Relaxed structures from a DFT study of an O vacancy near the interface of amorphous Al2O3 on amorphous InGaZnO4

They can include metastable forms and reference structures, such as a clean host or a free molecule. Learned potentials proposed many of the starting structures, and made any amorphous part.

A reaction's end (Al52Ga20HIn20O157Zn20, charge +1), relaxed in r2SCAN:
270
Lattice="11 0 0 0 11 0 0 0 25.6374" pbc="T T T"
O 7.587 9.509 0.237
O 0.298 9.939 0.217
Ga 8.295 3.765 0.308
In 2.564 3.969 0.486
O 5.676 7.2 0.562
Zn 6.955 0.283 0.689
Zn 3.584 0.567 0.681
Ga 5.687 5.327 1.065
O 8.948 5.348 1.078
In 3.584 7.543 1.056
O 1.413 7.739 1.116
In 9.427 9.115 1.058
O 5.868 3.272 1.176
In 10.947 6.164 1.189
O 3.833 5.413 1.292
O 3.107 2.235 1.635
O 9.091 2.68 1.606
Zn 10.987 2.916 1.647
O 3.357 9.83 1.573
O 0.424 0.991 1.741
Zn 1.48 9.671 1.833
O 0.932 4.491 2.181
O 5.818 0.318 2.34
O 9.648 7.558 2.533
O 8.8 10.629 2.453
Ga 5.797 2.149 2.571
O 6.384 5.6 2.848
Zn 8.434 5.831 2.943
Ga 10.374 0.324 3.082
O 4.307 7.721 3.069
Ga 2.844 2.049 3.429
Zn 8.854 2.9 3.506
O 0.403 9.745 3.483
In 4.275 9.9 3.475
O 1.049 6.737 3.691
O 7.162 2.11 3.817
O 4.594 2.708 3.889
Zn 4.986 4.722 3.966
Ga 1.341 4.894 3.973
Ga 10.734 8.001 3.975
O 2.901 0.376 4.13
In 7.375 10.944 4.123
O 9.344 4.58 4.247
Zn 2.874 7.143 4.246
In 6.028 7.349 4.298
O 1.635 3.027 4.36
O 10.109 1.491 4.476
O 6.024 9.415 4.457
O 3.205 5.215 4.564
O 7.923 6.921 5
Zn 1.606 10.214 5.027
O 2.958 8.852 5.114
Ga 5.71 2.445 5.5
O 6.165 4.256 5.518
O 8.766 10.072 5.458
Zn 0.125 2.974 5.659
O 10.652 8.143 5.775
O 6.583 0.915 5.938
O 0.847 4.926 5.894
In 8.265 5.012 5.952
O 5.057 6.85 6.129
In 2.79 4.071 6.385
In 9.764 0.561 6.458
O 4.138 2.349 6.59
In 8.658 8.258 6.59
Zn 0.276 6.547 6.733
O 0.82 10.766 6.72
In 3.859 8.309 6.929
O 9.723 2.636 7.02
Zn 2.723 0.954 7.104
O 1.489 2.54 7.169
O 4.121 10.42 7.304
Zn 5.639 5.408 7.365
O 9.392 6.316 7.385
O 1.735 7.696 7.602
In 6.33 10.838 7.66
O 7.413 4.437 7.78
O 7.032 8.835 7.807
Ga 0.803 9.306 7.877
O 3.992 4.529 8.04
O 8.423 0.422 8.111
In 8.07 2.554 8.482
Ga 4.401 2.726 8.549
O 6.063 1.881 8.643
O 10.101 9.049 8.601
In 0.24 3.038 8.796
Zn 8.522 5.511 9.009
O 4.171 8.342 9.042
O 3.301 1.19 9.137
Ga 3.85 10.244 9.207
O 5.919 6.12 9.265
O 1.931 9.777 9.343
O 10.923 1.128 9.587
O 9.417 3.797 9.622
Zn 2.248 7.622 9.57
In 6.28 8.155 9.648
O 5.662 10.407 9.818
In 9.337 10.893 9.937
O 1.722 3.871 9.981
Ga 9.98 7.878 10.098
Zn 1.618 0.51 10.156
O 8.313 7.05 10.218
Ga 4.683 5.281 10.32
O 4.555 3.412 10.377
O 0.489 6.915 10.355
Zn 6.093 1.282 10.558
O 8.052 1.464 10.579
O 3.194 6.414 10.755
Ga 2.896 2.967 11.172
O 9.76 9.35 11.267
In 1.258 5.324 11.55
O 2.188 1.377 11.743
In 9.196 2.812 11.66
Zn 7.52 6.217 11.929
O 5.875 8.489 11.924
O 3.367 9.365 11.855
O 5.433 5.923 12.008
Ga 4.205 7.507 11.976
O 10.963 3.675 12.141
O 5.232 1.23 12.263
O 8.125 4.478 12.391
Zn 4.997 10.337 12.358
O 2.858 4.213 12.502
O 10.145 1.127 12.816
Ga 9.797 8.873 13.041
Ga 0.972 1.281 13.109
O 8.297 7.693 13.178
Ga 2.281 9.133 13.35
Zn 4.356 4.878 13.41
O 0.557 8.249 13.4
O 3.251 7.341 13.517
O 0.647 5.553 13.634
Ga 5.926 2.026 13.73
Ga 6.687 8.416 13.692
O 7.78 2.167 13.857
Al 0.02 3.959 13.883
O 5.871 3.838 14.045
O 1.49 10.745 13.983
Al 7.772 4.028 14.057
O 6.26 10.164 14.057
O 1.032 2.606 14.366
O 9.466 9.881 14.52
Al 0.697 6.939 14.612
In 9.313 1.012 14.791
O 9.502 3.873 14.835
O 7.464 5.54 15.042
O 5.735 7.582 15.149
O 3.074 9.206 15.145
Al 3.64 7.48 15.327
O 5.331 1.403 15.419
O 4.131 5.667 15.359
O 10.23 7.187 15.546
Al 1.906 10.402 15.727
Al 6.214 10.883 15.668
Al 5.826 5.577 15.816
O 1.979 6.735 15.758
O 3.077 3.37 15.908
Al 8.705 6.4 15.991
Al 9.818 8.922 15.955
Al 1.402 2.499 16.14
Al 2.496 5.032 16.148
O 7.868 0.188 16.245
O 2.234 0.968 16.366
O 10.537 1.838 16.421
O 0.71 4.236 16.428
O 8.211 8.15 16.359
O 0.383 9.652 16.448
Al 4.581 2.682 16.474
Al 9.867 3.538 16.666
O 5.757 4.02 16.8
Al 6.477 8.135 16.776
O 5.565 9.694 16.804
O 8.104 2.696 17.184
O 8.882 5.081 17.187
O 3.96 7.674 17.297
O 6.521 6.405 17.366
Al 7.303 4.159 17.616
O 2.683 10.113 17.749
Al 7.943 1.065 17.78
Al 4.188 9.322 17.842
O 2.605 5.234 17.915
O 4.283 1.864 17.994
Al 2.611 0.996 18.227
O 1.529 2.52 18.165
Al 0.891 9.572 18.176
Al 2.739 6.908 18.368
O 10.255 3.45 18.534
Al 1.14 4.313 18.507
H 7.99 8.609 18.536
O 1.317 7.92 18.58
O 6.512 0.488 18.656
O 7.024 8.518 18.667
Al 10.876 1.777 18.78
O 10.116 9.102 18.763
O 0.859 0.199 18.915
O 9.302 0.792 18.865
O 0.084 5.723 18.861
Al 7.188 6.583 19.082
Al 9.471 4.986 19.228
O 7.433 4.683 19.301
O 8.903 6.769 19.291
Al 10.649 7.401 19.294
Al 5.117 1.44 19.531
O 4.706 9.299 19.59
Al 9.265 10.291 19.845
Al 6.495 10.027 19.877
O 3.401 0.73 19.953
O 3.477 6.81 19.989
O 1.836 4.298 20.325
O 5.955 6.376 20.309
O 5.968 2.798 20.451
O 0.423 1.91 20.552
Al 0.891 0.177 20.792
Al 6.106 4.602 20.797
Al 4.928 7.768 20.757
O 1.937 9.678 20.83
O 5.727 0.356 20.933
O 9.757 4.695 20.967
Al 2.941 5.499 21.035
O 0.013 7.426 21.029
Al 3.673 10.264 21.029
O 10.3 10.464 21.22
O 6.397 8.79 21.366
Al 1.312 3.054 21.47
O 4.357 4.567 21.613
Al 6.638 1.707 21.817
Al 0.055 5.752 21.839
Al 1.526 8.157 21.77
O 3.754 8.496 21.942
O 1.858 6.362 22.145
Al 7.713 9.691 22.106
O 8.278 2.386 22.246
O 7.157 4.873 22.285
Al 8.84 4.22 22.415
O 2.685 2.461 22.481
O 1.038 0.389 22.587
O 0.506 4.049 22.657
O 3.9 10.978 22.76
Al 4.136 3.363 22.902
O 7.104 0.157 23.042
Al 10.599 10.256 22.985
O 5.611 2.395 23.121
O 9.777 5.928 23.116
O 9.075 9.086 23.066
Al 2.496 0.875 23.319
O 0.73 8.825 23.289
O 5.036 6.559 23.387
Al 4.173 8.032 23.593
Al 6.543 5.807 23.679
Al 5.407 10.917 23.722
Al 9.281 7.452 23.798
Al 8.686 1.721 23.867
O 10.008 0.572 24.224
O 9.321 3.555 24.198
O 7.576 7.173 24.197
O 5.417 9.198 24.212
Al 0.095 3.982 24.342
O 4.057 3.51 24.663
O 2.853 8.1 24.724
O 2.174 0.588 24.984
Al 5.721 2.704 25.022
Al 1.06 8.396 25.021
O 6.647 4.632 25.051
O 5.224 0.859 25.23
O 7.507 2.004 25.185
O 0.99 5.201 25.221
Al 6.581 8.271 25.181
O 0.606 2.624 25.349
O 10.27 7.673 25.258
Al 0.469 0.787 25.518

A reaction's end (Al52Ga20HIn20O157Zn20, charge +1), relaxed in r2SCAN:
270
Lattice="11 0 0 0 11 0 0 0 25.6374" pbc="T T T"
O 0.297 9.921 0.205
Ga 8.351 3.759 0.261
O 7.567 9.491 0.252
In 2.55 3.977 0.537
O 5.646 7.185 0.538
Zn 6.924 0.274 0.689
Zn 3.577 0.563 0.657
Ga 5.682 5.322 1.08
O 8.925 5.35 1.107
In 3.565 7.532 1.075
O 1.396 7.727 1.124
In 9.419 9.105 1.064
O 5.832 3.272 1.187
In 10.927 6.147 1.198
O 3.828 5.41 1.341
O 3.086 2.213 1.639
O 9.095 2.673 1.593
Zn 10.992 2.881 1.637
O 3.35 9.827 1.562
O 0.427 0.957 1.725
Zn 1.473 9.674 1.829
O 0.919 4.469 2.191
O 5.791 0.317 2.318
O 9.647 7.558 2.54
O 8.799 10.622 2.454
Ga 5.793 2.144 2.574
O 6.375 5.604 2.858
Zn 8.427 5.825 2.963
Ga 10.376 0.314 3.081
O 4.303 7.723 3.075
Ga 2.843 2.035 3.437
Zn 8.854 2.898 3.488
O 0.406 9.737 3.488
In 4.271 9.896 3.468
O 1.05 6.725 3.693
O 7.167 2.092 3.805
O 4.592 2.699 3.894
Zn 4.981 4.717 3.972
Ga 1.337 4.883 3.981
Ga 10.738 7.994 3.978
O 2.9 0.363 4.136
In 7.383 10.94 4.127
O 9.346 4.565 4.256
Zn 2.874 7.135 4.257
In 6.028 7.349 4.303
O 1.638 3.017 4.37
O 6.027 9.415 4.44
O 10.11 1.482 4.472
O 3.201 5.208 4.572
O 7.924 6.909 5.001
Zn 1.605 10.201 5.036
O 2.958 8.842 5.124
Ga 5.704 2.438 5.508
O 6.168 4.244 5.519
O 8.768 10.065 5.463
Zn 0.12 2.967 5.66
O 10.655 8.136 5.778
O 6.584 0.909 5.936
O 0.845 4.919 5.901
In 8.271 4.999 5.96
O 5.057 6.846 6.129
In 2.787 4.062 6.391
In 9.766 0.556 6.461
O 4.135 2.341 6.595
In 8.66 8.248 6.593
Zn 0.278 6.542 6.742
O 0.82 10.759 6.727
In 3.86 8.303 6.938
O 9.72 2.631 7.019
Zn 2.723 0.946 7.112
O 1.487 2.533 7.176
O 4.125 10.413 7.31
Zn 5.643 5.404 7.365
O 9.393 6.31 7.389
O 1.735 7.689 7.614
In 6.334 10.833 7.662
O 7.415 4.432 7.786
O 7.033 8.828 7.804
Ga 0.805 9.301 7.889
O 3.996 4.524 8.039
O 8.427 0.416 8.115
In 8.076 2.55 8.489
O 6.067 1.88 8.642
Ga 4.404 2.723 8.555
O 10.106 9.045 8.617
In 0.246 3.043 8.802
Zn 8.52 5.514 9.018
O 4.177 8.337 9.05
O 3.307 1.186 9.138
Ga 3.856 10.237 9.215
O 5.928 6.121 9.259
O 1.936 9.776 9.349
O 10.927 1.132 9.592
O 9.425 3.8 9.626
Zn 2.252 7.615 9.581
In 6.292 8.154 9.654
O 5.672 10.402 9.817
In 9.344 10.892 9.944
O 1.718 3.884 9.989
Ga 9.988 7.884 10.124
Zn 1.624 0.511 10.154
O 8.32 7.055 10.226
Ga 4.693 5.285 10.318
O 4.555 3.418 10.379
O 0.496 6.918 10.379
Zn 6.102 1.276 10.554
O 8.059 1.468 10.575
O 3.204 6.41 10.763
Ga 2.895 2.979 11.174
O 9.781 9.362 11.286
In 1.254 5.327 11.576
O 2.188 1.387 11.738
In 9.208 2.812 11.662
O 3.378 9.363 11.848
Zn 7.54 6.232 11.95
O 5.892 8.487 11.929
O 5.447 5.925 12.004
Ga 4.224 7.511 11.972
O 5.222 1.236 12.245
O 10.978 3.667 12.166
O 8.154 4.488 12.385
Zn 5.009 10.336 12.357
O 2.851 4.212 12.518
O 10.141 1.124 12.817
Ga 0.968 1.281 13.096
Ga 9.812 8.904 13.071
O 8.315 7.721 13.182
Ga 2.291 9.117 13.343
Zn 4.356 4.894 13.401
O 0.562 8.244 13.424
O 3.268 7.345 13.513
Ga 5.92 2.047 13.702
O 0.636 5.549 13.671
Ga 6.703 8.422 13.714
O 7.773 2.168 13.824
Al 0.025 3.946 13.911
O 5.882 3.86 14.028
Al 7.788 4.028 14.045
O 6.271 10.176 14.036
O 1.506 10.743 13.953
O 1.012 2.573 14.389
Al 0.687 6.941 14.65
O 9.5 9.918 14.552
In 9.313 1.049 14.802
O 9.501 3.795 14.847
O 7.507 5.553 14.997
O 3.084 9.21 15.144
O 5.744 7.588 15.164
O 4.144 5.673 15.345
Al 3.666 7.489 15.323
O 5.319 1.422 15.383
O 10.234 7.202 15.596
Al 6.203 10.905 15.637
Al 1.911 10.415 15.688
Al 5.856 5.593 15.758
O 2.001 6.743 15.768
O 3.084 3.373 15.887
Al 8.671 6.448 16.026
Al 9.834 8.944 15.992
Al 2.512 5.035 16.139
O 7.836 0.257 16.244
Al 1.421 2.502 16.152
O 8.203 8.208 16.314
O 2.251 0.963 16.364
Al 4.601 2.708 16.443
O 0.722 4.237 16.419
O 0.425 9.666 16.444
O 10.54 1.838 16.501
Al 9.869 3.555 16.691
O 5.764 4.041 16.764
Al 6.502 8.163 16.831
O 5.554 9.736 16.776
O 8.926 5.095 17.175
O 8.066 2.742 17.277
O 6.649 6.345 17.295
O 4.004 7.675 17.303
Al 7.293 4.268 17.611
Al 7.917 1.088 17.796
Al 4.223 9.326 17.847
O 2.731 10.136 17.793
O 2.627 5.222 17.91
O 4.319 1.882 17.97
Al 2.652 1.006 18.213
O 1.566 2.526 18.159
Al 0.949 9.582 18.171
Al 2.766 6.9 18.339
O 10.28 3.467 18.542
Al 1.147 4.312 18.504
O 1.363 7.917 18.547
O 6.814 8.428 18.61
O 6.5 0.433 18.729
Al 10.873 1.774 18.713
O 10.203 9.114 18.733
O 0.888 0.223 18.904
O 9.287 0.768 18.856
O 0.112 5.727 18.866
Al 7.238 6.723 19.048
Al 9.476 5.015 19.232
O 7.451 4.777 19.305
O 8.955 6.806 19.294
Al 10.688 7.413 19.26
Al 5.162 1.496 19.498
O 4.653 9.355 19.654
Al 6.549 9.772 19.7
Al 9.271 10.228 19.772
O 3.55 0.737 19.98
O 3.479 6.811 19.98
O 5.907 2.991 20.34
O 1.828 4.291 20.325
O 5.989 6.481 20.308
O 0.4 1.918 20.529
Al 6.105 4.765 20.735
Al 0.817 0.191 20.769
H 7.002 0.409 20.802
Al 4.881 7.785 20.764
O 1.872 9.684 20.784
O 9.759 4.687 20.966
Al 2.92 5.503 21.017
O 0.05 7.441 20.998
Al 3.57 10.217 20.995
O 6.088 0.686 21.091
O 10.236 10.474 21.208
O 6.333 8.888 21.377
Al 1.277 3.058 21.467
O 4.343 4.627 21.625
Al 6.635 2.26 21.797
Al 0.054 5.768 21.803
Al 1.542 8.145 21.766
O 3.662 8.484 21.952
O 1.851 6.346 22.146
Al 7.729 9.657 22.12
O 8.303 2.405 22.319
O 7.151 4.832 22.268
O 1.057 0.37 22.549
O 2.675 2.482 22.478
Al 8.908 4.27 22.486
O 3.973 0.005 22.659
O 0.476 4.049 22.663
Al 4.069 3.461 22.941
O 9.765 5.981 23.047
O 9.104 9.035 23.024
Al 10.614 10.221 22.961
O 5.589 2.545 23.144
O 7.237 0.036 23.241
Al 2.528 0.87 23.273
O 5.052 6.581 23.331
O 0.753 8.817 23.283
Al 4.149 8.019 23.6
Al 6.532 5.79 23.675
Al 5.447 10.906 23.697
Al 8.474 1.373 23.809
Al 9.27 7.443 23.806
O 9.992 0.505 24.189
O 9.327 3.731 24.249
O 7.561 7.165 24.189
O 5.389 9.193 24.203
Al 0.101 3.961 24.359
O 4.012 3.547 24.697
O 2.841 8.065 24.735
O 2.184 0.555 24.932
Al 5.706 2.752 25.042
O 6.612 4.625 25.05
Al 1.051 8.377 25.025
O 5.202 0.884 25.172
O 7.497 1.994 25.174
O 0.992 5.184 25.241
Al 6.561 8.264 25.177
O 0.598 2.586 25.338
O 10.26 7.661 25.258
Al 0.471 0.761 25.488

A reaction's end (Al52Ga20HIn20O157Zn20, charge +1), relaxed in r2SCAN:
270
Lattice="11 0 0 0 11 0 0 0 25.6374" pbc="T T T"
O 7.592 9.512 0.217
O 0.301 9.941 0.213
Ga 8.302 3.771 0.323
In 2.572 3.973 0.482
O 5.699 7.207 0.58
Zn 6.964 0.281 0.696
Zn 3.58 0.567 0.677
In 3.594 7.55 1.044
Ga 5.69 5.33 1.078
O 8.957 5.352 1.093
O 1.419 7.74 1.111
In 9.426 9.114 1.058
O 5.851 3.264 1.179
In 10.955 6.166 1.197
O 3.836 5.421 1.281
O 3.1 2.233 1.631
O 9.097 2.679 1.61
O 3.36 9.827 1.563
O 0.426 0.989 1.74
Zn 10.995 2.914 1.651
Zn 1.483 9.669 1.834
O 0.941 4.489 2.179
O 5.819 0.312 2.337
O 8.801 10.63 2.449
O 9.652 7.562 2.534
Ga 5.799 2.143 2.574
O 6.386 5.59 2.857
Zn 8.441 5.836 2.96
Ga 10.378 0.321 3.084
O 4.309 7.718 3.064
Ga 2.844 2.045 3.427
Zn 8.858 2.895 3.513
O 0.407 9.743 3.484
In 4.28 9.895 3.469
O 1.05 6.733 3.683
O 7.167 2.101 3.815
O 4.595 2.699 3.892
Zn 4.992 4.714 3.98
Ga 1.344 4.89 3.974
Ga 10.738 8 3.977
O 2.9 0.367 4.114
In 7.382 10.94 4.129
Zn 2.876 7.14 4.24
O 9.35 4.574 4.254
In 6.029 7.345 4.299
O 1.634 3.021 4.36
O 10.111 1.484 4.479
O 6.029 9.409 4.45
O 3.207 5.211 4.561
O 7.927 6.912 4.997
Zn 1.613 10.21 5.03
O 2.962 8.846 5.114
Ga 5.707 2.435 5.507
O 6.171 4.242 5.525
O 8.773 10.07 5.463
Zn 0.124 2.972 5.663
O 10.655 8.137 5.776
O 6.583 0.905 5.938
O 0.851 4.926 5.893
In 8.271 5.003 5.961
O 5.059 6.843 6.128
In 2.791 4.066 6.386
In 9.769 0.558 6.471
O 4.134 2.341 6.591
In 8.662 8.252 6.593
Zn 0.28 6.544 6.74
O 0.827 10.761 6.723
In 3.861 8.304 6.932
O 9.718 2.637 7.019
Zn 2.72 0.949 7.116
O 1.487 2.541 7.175
O 4.123 10.413 7.308
Zn 5.643 5.407 7.373
O 9.395 6.311 7.388
O 1.737 7.692 7.609
In 6.336 10.831 7.664
O 7.415 4.437 7.789
O 7.031 8.825 7.802
Ga 0.807 9.304 7.887
O 3.994 4.524 8.036
O 8.427 0.417 8.123
In 8.073 2.553 8.491
O 6.065 1.877 8.642
Ga 4.404 2.724 8.551
O 10.107 9.047 8.61
In 0.242 3.044 8.805
Zn 8.522 5.515 9.02
O 4.176 8.335 9.045
O 3.308 1.186 9.137
Ga 3.856 10.235 9.213
O 5.922 6.119 9.27
O 1.937 9.774 9.348
O 10.933 1.12 9.563
O 9.42 3.8 9.629
Zn 2.251 7.616 9.578
In 6.287 8.154 9.655
O 5.673 10.397 9.816
O 1.716 3.879 9.993
In 9.344 10.903 9.958
Ga 9.986 7.884 10.113
Zn 1.624 0.51 10.151
O 8.315 7.059 10.223
Ga 4.689 5.283 10.332
O 4.557 3.415 10.376
O 0.493 6.917 10.373
Zn 6.097 1.274 10.556
O 8.054 1.478 10.578
O 3.198 6.412 10.766
Ga 2.898 2.974 11.172
O 9.768 9.354 11.282
In 1.26 5.329 11.576
O 2.186 1.384 11.735
In 9.185 2.831 11.676
Zn 7.521 6.245 11.947
O 5.886 8.483 11.949
O 3.374 9.362 11.851
O 5.435 5.924 12.015
Ga 4.215 7.507 11.984
O 10.951 3.701 12.167
O 5.231 1.223 12.254
O 8.13 4.507 12.394
Zn 5.007 10.329 12.371
O 2.861 4.209 12.51
O 10.142 1.121 12.787
Ga 0.965 1.28 13.092
Ga 9.801 8.883 13.063
O 8.298 7.71 13.2
Ga 2.284 9.124 13.343
Zn 4.361 4.875 13.416
O 0.559 8.24 13.413
O 3.256 7.35 13.525
Ga 5.93 2.031 13.713
O 0.689 5.546 13.685
Ga 6.688 8.418 13.743
O 7.788 2.179 13.818
Al 0.017 3.965 13.914
O 5.878 3.839 14.024
O 1.494 10.743 13.958
Al 7.765 4.044 14.057
O 6.255 10.171 14.063
O 1 2.581 14.373
O 9.489 9.9 14.539
Al 0.695 6.948 14.647
In 9.316 1.03 14.773
O 9.488 3.866 14.842
O 7.467 5.555 15.043
O 3.078 9.215 15.145
O 5.736 7.595 15.208
O 4.126 5.674 15.345
Al 3.657 7.496 15.334
O 5.327 1.428 15.405
O 10.228 7.201 15.572
Al 1.903 10.412 15.697
Al 6.201 10.907 15.665
Al 5.825 5.643 15.817
O 1.987 6.753 15.797
O 3.067 3.362 15.882
Al 8.681 6.439 16.016
Al 9.822 8.941 15.986
Al 1.391 2.493 16.142
Al 2.49 5.022 16.12
O 7.857 0.244 16.217
O 2.227 0.962 16.366
O 10.514 1.843 16.447
O 0.697 4.233 16.409
O 8.209 8.191 16.351
O 0.409 9.657 16.44
Al 4.585 2.709 16.464
Al 9.842 3.555 16.675
O 5.736 4.061 16.787
O 5.544 9.736 16.803
Al 6.521 8.195 16.899
O 8.08 2.77 17.201
O 8.903 5.118 17.207
O 3.967 7.668 17.304
O 6.593 6.384 17.362
Al 7.276 4.26 17.615
Al 7.95 1.122 17.744
O 2.705 10.123 17.779
O 2.594 5.198 17.89
Al 4.197 9.314 17.851
O 4.285 1.883 17.988
Al 2.623 1.003 18.221
O 1.524 2.515 18.154
Al 0.921 9.574 18.165
Al 2.698 6.881 18.288
O 10.257 3.46 18.538
Al 1.118 4.303 18.494
O 6.516 0.525 18.607
O 1.329 7.919 18.575
O 6.816 8.495 18.701
O 10.172 9.101 18.73
O 9.291 0.78 18.837
Al 10.867 1.773 18.753
O 0.862 0.2 18.915
O 0.086 5.729 18.867
Al 7.2 6.737 19.076
Al 9.454 5.006 19.229
O 7.407 4.72 19.324
O 8.913 6.785 19.348
Al 10.649 7.409 19.283
Al 5.133 1.438 19.517
O 4.656 9.314 19.649
Al 6.539 10.019 19.691
Al 9.273 10.243 19.763
O 3.438 6.747 19.92
O 3.432 0.745 19.958
O 1.817 4.271 20.312
O 5.98 6.441 20.364
O 0.397 1.903 20.543
O 5.972 2.777 20.463
Al 4.77 7.726 20.619
Al 0.857 0.173 20.778
Al 6.133 4.613 20.777
O 1.929 9.68 20.842
O 5.808 0.271 20.904
O 9.755 4.688 20.965
Al 2.918 5.462 21.009
O 0.002 7.437 21.026
Al 3.663 10.271 21.018
O 10.252 10.463 21.205
Al 1.29 3.04 21.465
H 6.93 7.771 21.504
O 4.361 4.569 21.587
O 6.5 8.64 21.566
Al 6.644 1.7 21.816
Al 0.045 5.753 21.822
Al 1.501 8.155 21.767
O 3.774 8.459 21.923
O 1.856 6.358 22.113
Al 7.805 9.829 22.055
O 8.28 2.39 22.255
O 7.157 4.882 22.292
Al 8.843 4.226 22.416
O 2.681 2.462 22.471
O 1.029 0.39 22.569
O 0.501 4.05 22.655
O 3.908 10.975 22.74
Al 4.14 3.366 22.888
O 7.103 0.175 23.041
Al 10.603 10.263 22.983
O 5.608 2.387 23.114
O 9.774 5.944 23.103
O 9.078 9.109 23.059
Al 2.495 0.874 23.301
O 0.725 8.828 23.286
O 5.024 6.516 23.463
Al 4.176 8.003 23.585
Al 6.543 5.785 23.71
Al 5.403 10.91 23.729
Al 9.283 7.468 23.794
Al 8.7 1.748 23.881
O 10.013 0.581 24.219
O 9.325 3.567 24.205
O 7.576 7.172 24.179
O 5.401 9.192 24.21
Al 0.104 3.985 24.343
O 4.061 3.51 24.652
O 2.848 8.098 24.709
O 2.176 0.584 24.966
Al 5.719 2.697 25.025
Al 1.06 8.398 25.021
O 6.666 4.622 25.074
O 5.223 0.855 25.229
O 7.509 2.005 25.19
O 0.993 5.205 25.221
Al 6.581 8.272 25.171
O 0.61 2.624 25.348
O 10.268 7.677 25.255
Al 0.475 0.788 25.519
